Relaxed structures from a DFT study of Rh(CO) adsorbed on Rh(111) precovered with 7.9 O per nm²

They can include metastable forms and reference structures, such as a clean host or a free molecule. Learned potentials proposed many of the starting structures, and made any amorphous part.

A slab (CO9Rh65), relaxed in rev-vdW-DF2 with the first 32 atoms held:
75
Lattice="10.7803 0 0 -5.3901 9.336 0 0 0 22.5" pbc="T T F"
Rh 0 1.556 6
Rh 2.695 1.556 6
Rh 5.39 1.556 6
Rh 8.085 1.556 6
Rh -1.347 3.89 6
Rh 1.347 3.89 6
Rh 4.043 3.89 6
Rh 6.738 3.89 6
Rh -2.695 6.224 6
Rh 0 6.224 6
Rh 2.695 6.224 6
Rh 5.39 6.224 6
Rh -4.043 8.558 6
Rh -1.348 8.558 6
Rh 1.348 8.558 6
Rh 4.043 8.558 6
Rh 1.347 0.778 8.2
Rh 4.043 0.778 8.2
Rh 6.738 0.778 8.2
Rh 9.433 0.778 8.2
Rh 0 3.112 8.2
Rh 2.695 3.112 8.2
Rh 5.39 3.112 8.2
Rh 8.085 3.112 8.2
Rh -1.347 5.446 8.2
Rh 1.347 5.446 8.2
Rh 4.043 5.446 8.2
Rh 6.738 5.446 8.2
Rh -2.695 7.78 8.2
Rh 0 7.78 8.2
Rh 2.695 7.78 8.2
Rh 5.39 7.78 8.2
Rh 0.003 0.006 10.352
Rh 5.381 0.005 10.366
Rh 4.054 2.322 10.399
Rh 6.748 2.327 10.393
Rh -1.33 2.356 10.384
Rh 1.348 2.358 10.393
Rh 0.007 4.682 10.366
Rh 2.707 4.667 10.356
Rh 5.396 4.664 10.377
Rh 8.081 4.665 10.358
Rh -4.034 7.005 10.36
Rh -1.345 6.991 10.368
Rh 1.343 7 10.396
Rh 4.042 7.004 10.363
Rh -2.702 9.331 10.366
Rh 2.698 9.326 10.361
Rh 2.68 1.523 12.539
Rh 8.15 1.546 12.505
Rh 5.392 6.243 12.506
Rh -1.392 8.526 12.517
Rh 1.37 8.56 12.534
Rh 4.052 3.84 12.625
Rh 6.707 3.856 12.637
Rh -2.686 6.225 12.568
Rh 2.699 6.249 12.566
Rh 5.379 1.472 12.728
Rh 0.012 1.558 12.71
Rh -1.351 3.891 12.652
Rh 1.373 3.899 12.663
Rh 0.002 6.305 12.704
Rh -4.01 8.505 12.751
Rh 4.019 8.514 12.755
O 0.003 4.701 13.845
O 8.013 4.722 13.831
O 2.773 4.764 13.847
O 1.463 0.823 13.893
O 9.334 0.826 13.889
O 5.376 3.088 13.912
O 5.392 7.615 13.908
O 6.212 0.241 14.155
Rh -0.339 8.108 14.768
C -1.433 6.857 15.606
O -2.092 6.167 16.252

A slab (CO9Rh65), relaxed in rev-vdW-DF2 with the first 32 atoms held:
75
Lattice="10.7803 0 0 -5.3901 9.336 0 0 0 22.5" pbc="T T F"
Rh 0 1.556 6
Rh 2.695 1.556 6
Rh 5.39 1.556 6
Rh 8.085 1.556 6
Rh -1.347 3.89 6
Rh 1.347 3.89 6
Rh 4.043 3.89 6
Rh 6.738 3.89 6
Rh -2.695 6.224 6
Rh 0 6.224 6
Rh 2.695 6.224 6
Rh 5.39 6.224 6
Rh -4.043 8.558 6
Rh -1.348 8.558 6
Rh 1.348 8.558 6
Rh 4.043 8.558 6
Rh 1.347 0.778 8.2
Rh 4.043 0.778 8.2
Rh 6.738 0.778 8.2
Rh 9.433 0.778 8.2
Rh 0 3.112 8.2
Rh 2.695 3.112 8.2
Rh 5.39 3.112 8.2
Rh 8.085 3.112 8.2
Rh -1.347 5.446 8.2
Rh 1.347 5.446 8.2
Rh 4.043 5.446 8.2
Rh 6.738 5.446 8.2
Rh -2.695 7.78 8.2
Rh 0 7.78 8.2
Rh 2.695 7.78 8.2
Rh 5.39 7.78 8.2
Rh 8.075 4.668 10.338
Rh 0.006 0.004 10.351
Rh 5.382 0.002 10.36
Rh -1.332 2.347 10.364
Rh 1.352 2.348 10.378
Rh 4.061 2.327 10.395
Rh 6.742 2.333 10.398
Rh 0.003 4.679 10.368
Rh 2.711 4.661 10.375
Rh 5.402 4.673 10.377
Rh -4.038 7 10.401
Rh -1.345 6.994 10.381
Rh 1.36 7.004 10.392
Rh 4.041 7.008 10.388
Rh -2.696 9.33 10.365
Rh 2.703 9.327 10.359
Rh 2.688 1.584 12.542
Rh 8.145 1.557 12.494
Rh -1.393 8.527 12.504
Rh 1.367 8.591 12.53
Rh 4.054 3.812 12.645
Rh -1.369 3.915 12.56
Rh 1.329 3.908 12.58
Rh -2.676 6.213 12.589
Rh 5.4 6.244 12.625
Rh 5.372 1.459 12.7
Rh 0.009 1.647 12.729
Rh 6.771 3.877 12.686
Rh -0.028 6.273 12.659
Rh 2.643 6.268 12.674
Rh -3.996 8.568 12.696
Rh 4.033 8.572 12.728
O 4.023 5.418 13.812
O 1.46 0.868 13.882
O 9.337 0.879 13.888
O 5.41 3.049 13.882
O -2.619 4.695 13.879
O 1.247 5.387 13.873
O 5.439 7.754 13.891
O 6.207 0.25 14.154
Rh -0.352 8.128 14.753
C -1.426 6.857 15.599
O -2.053 6.159 16.268

A slab (CO9Rh65), relaxed in rev-vdW-DF2 with the first 32 atoms held:
75
Lattice="10.7803 0 0 -5.3901 9.336 0 0 0 22.5" pbc="T T F"
Rh 0 1.556 6
Rh 2.695 1.556 6
Rh 5.39 1.556 6
Rh 8.085 1.556 6
Rh -1.347 3.89 6
Rh 1.347 3.89 6
Rh 4.043 3.89 6
Rh 6.738 3.89 6
Rh -2.695 6.224 6
Rh 0 6.224 6
Rh 2.695 6.224 6
Rh 5.39 6.224 6
Rh -4.043 8.558 6
Rh -1.348 8.558 6
Rh 1.348 8.558 6
Rh 4.043 8.558 6
Rh 1.347 0.778 8.2
Rh 4.043 0.778 8.2
Rh 6.738 0.778 8.2
Rh 9.433 0.778 8.2
Rh 0 3.112 8.2
Rh 2.695 3.112 8.2
Rh 5.39 3.112 8.2
Rh 8.085 3.112 8.2
Rh -1.347 5.446 8.2
Rh 1.347 5.446 8.2
Rh 4.043 5.446 8.2
Rh 6.738 5.446 8.2
Rh -2.695 7.78 8.2
Rh 0 7.78 8.2
Rh 2.695 7.78 8.2
Rh 5.39 7.78 8.2
Rh 2.702 0.005 10.342
Rh 8.082 -0.001 10.328
Rh 5.399 4.661 10.349
Rh 0.011 0.01 10.367
Rh 5.38 0.009 10.355
Rh -1.335 2.343 10.379
Rh 1.354 2.347 10.396
Rh 4.049 2.337 10.422
Rh 6.739 2.336 10.399
Rh 0.006 4.678 10.374
Rh 2.702 4.656 10.399
Rh 8.086 4.657 10.365
Rh -4.034 6.995 10.387
Rh -1.345 6.988 10.384
Rh 1.357 7.005 10.387
Rh 4.052 7.003 10.372
Rh 8.12 1.529 12.527
Rh -1.395 8.528 12.499
Rh 1.35 8.606 12.509
Rh 2.703 1.534 12.585
Rh -2.712 6.237 12.568
Rh 2.709 6.315 12.646
Rh 5.396 6.309 12.562
Rh -4.021 8.511 12.586
Rh 4.026 8.559 12.572
Rh 5.357 1.466 12.714
Rh -1.406 3.918 12.653
Rh 1.356 3.915 12.686
Rh 4.045 3.862 12.686
Rh 6.751 3.863 12.673
Rh -0.026 6.312 12.654
Rh 0.005 1.523 12.829
O 4.12 5.534 13.834
O 1.504 0.658 13.887
O 9.286 0.678 13.882
O 5.394 3.055 13.899
O -0.033 3.197 13.896
O -2.745 4.776 13.894
O 1.322 5.546 13.852
O 6.197 0.247 14.152
Rh -0.365 8.131 14.76
C -1.423 6.851 15.609
O -2.031 6.141 16.281

A slab (CO9Rh65), relaxed in rev-vdW-DF2 with the first 32 atoms held:
75
Lattice="10.7803 0 0 -5.3901 9.336 0 0 0 22.5" pbc="T T F"
Rh 0 1.556 6
Rh 2.695 1.556 6
Rh 5.39 1.556 6
Rh 8.085 1.556 6
Rh -1.347 3.89 6
Rh 1.347 3.89 6
Rh 4.043 3.89 6
Rh 6.738 3.89 6
Rh -2.695 6.224 6
Rh 0 6.224 6
Rh 2.695 6.224 6
Rh 5.39 6.224 6
Rh -4.043 8.558 6
Rh -1.348 8.558 6
Rh 1.348 8.558 6
Rh 4.043 8.558 6
Rh 1.347 0.778 8.2
Rh 4.043 0.778 8.2
Rh 6.738 0.778 8.2
Rh 9.433 0.778 8.2
Rh 0 3.112 8.2
Rh 2.695 3.112 8.2
Rh 5.39 3.112 8.2
Rh 8.085 3.112 8.2
Rh -1.347 5.446 8.2
Rh 1.347 5.446 8.2
Rh 4.043 5.446 8.2
Rh 6.738 5.446 8.2
Rh -2.695 7.78 8.2
Rh 0 7.78 8.2
Rh 2.695 7.78 8.2
Rh 5.39 7.78 8.2
Rh -1.339 2.36 10.344
Rh -2.7 9.327 10.346
Rh 0.006 0.004 10.353
Rh 5.383 0.005 10.38
Rh 1.355 2.349 10.411
Rh 4.05 2.322 10.39
Rh 6.745 2.332 10.388
Rh 0.012 4.683 10.374
Rh 2.708 4.666 10.357
Rh 5.395 4.669 10.382
Rh 8.083 4.67 10.35
Rh -4.035 7.001 10.354
Rh -1.337 7.004 10.399
Rh 1.348 7.001 10.393
Rh 4.042 7.005 10.364
Rh 2.701 9.329 10.365
Rh 8.159 1.552 12.526
Rh 5.382 6.253 12.518
Rh 1.386 8.553 12.528
Rh 2.635 1.505 12.551
Rh -0.018 1.583 12.572
Rh 4.054 3.834 12.632
Rh -1.375 3.9 12.645
Rh 6.71 3.877 12.648
Rh -2.694 6.207 12.561
Rh 2.697 6.247 12.575
Rh -1.402 8.557 12.624
Rh 5.43 1.502 12.717
Rh 1.397 3.829 12.667
Rh 0.017 6.294 12.683
Rh -4.035 8.505 12.731
Rh 4.043 8.537 12.742
O 0.026 4.667 13.81
O 2.765 4.763 13.848
O 2.707 0.083 13.907
O 9.451 0.877 13.873
O 5.383 3.104 13.917
O 8.02 4.733 13.853
O 5.39 7.644 13.918
O 6.295 0.29 14.147
Rh -0.057 8.028 14.772
C -0.966 6.647 15.636
O -1.519 5.876 16.289

A slab (O8Rh64), relaxed in rev-vdW-DF2 with the first 32 atoms held:
72
Lattice="10.7803 0 0 -5.3901 9.336 0 0 0 22.5" pbc="T T F"
Rh 0 1.556 6
Rh 2.695 1.556 6
Rh 5.39 1.556 6
Rh 8.085 1.556 6
Rh -1.347 3.89 6
Rh 1.347 3.89 6
Rh 4.043 3.89 6
Rh 6.738 3.89 6
Rh -2.695 6.224 6
Rh 0 6.224 6
Rh 2.695 6.224 6
Rh 5.39 6.224 6
Rh -4.043 8.558 6
Rh -1.348 8.558 6
Rh 1.348 8.558 6
Rh 4.043 8.558 6
Rh 1.347 0.778 8.2
Rh 4.043 0.778 8.2
Rh 6.738 0.778 8.2
Rh 9.433 0.778 8.2
Rh 0 3.112 8.2
Rh 2.695 3.112 8.2
Rh 5.39 3.112 8.2
Rh 8.085 3.112 8.2
Rh -1.347 5.446 8.2
Rh 1.347 5.446 8.2
Rh 4.043 5.446 8.2
Rh 6.738 5.446 8.2
Rh -2.695 7.78 8.2
Rh 0 7.78 8.2
Rh 2.695 7.78 8.2
Rh 5.39 7.78 8.2
Rh 5.392 0.005 10.338
Rh -0.005 4.663 10.342
Rh 8.074 4.666 10.341
Rh 0.004 -0.001 10.357
Rh -1.337 2.339 10.369
Rh 1.347 2.34 10.375
Rh 4.048 2.332 10.386
Rh 6.742 2.334 10.399
Rh 2.709 4.66 10.378
Rh 5.401 4.676 10.378
Rh -4.036 7.002 10.403
Rh -1.34 6.997 10.39
Rh 1.362 6.998 10.37
Rh 4.041 7.008 10.386
Rh -2.686 9.324 10.375
Rh 2.698 9.327 10.372
Rh 8.114 1.543 12.515
Rh 2.666 1.6 12.537
Rh -0.001 6.21 12.54
Rh 5.376 1.515 12.646
Rh -1.382 3.92 12.569
Rh 1.319 3.913 12.593
Rh -2.674 6.24 12.592
Rh 5.39 6.251 12.624
Rh -1.337 8.521 12.587
Rh 1.316 8.575 12.568
Rh -0.007 1.645 12.733
Rh 4.054 3.824 12.654
Rh 6.774 3.882 12.693
Rh 2.629 6.262 12.681
Rh -3.98 8.579 12.701
Rh 3.999 8.578 12.722
O 4.019 5.431 13.818
O 1.455 0.873 13.886
O 9.318 0.879 13.894
O 5.423 3.053 13.895
O -2.609 4.748 13.887
O 1.215 5.42 13.875
O 5.428 7.771 13.874
O -0.017 9.233 13.88
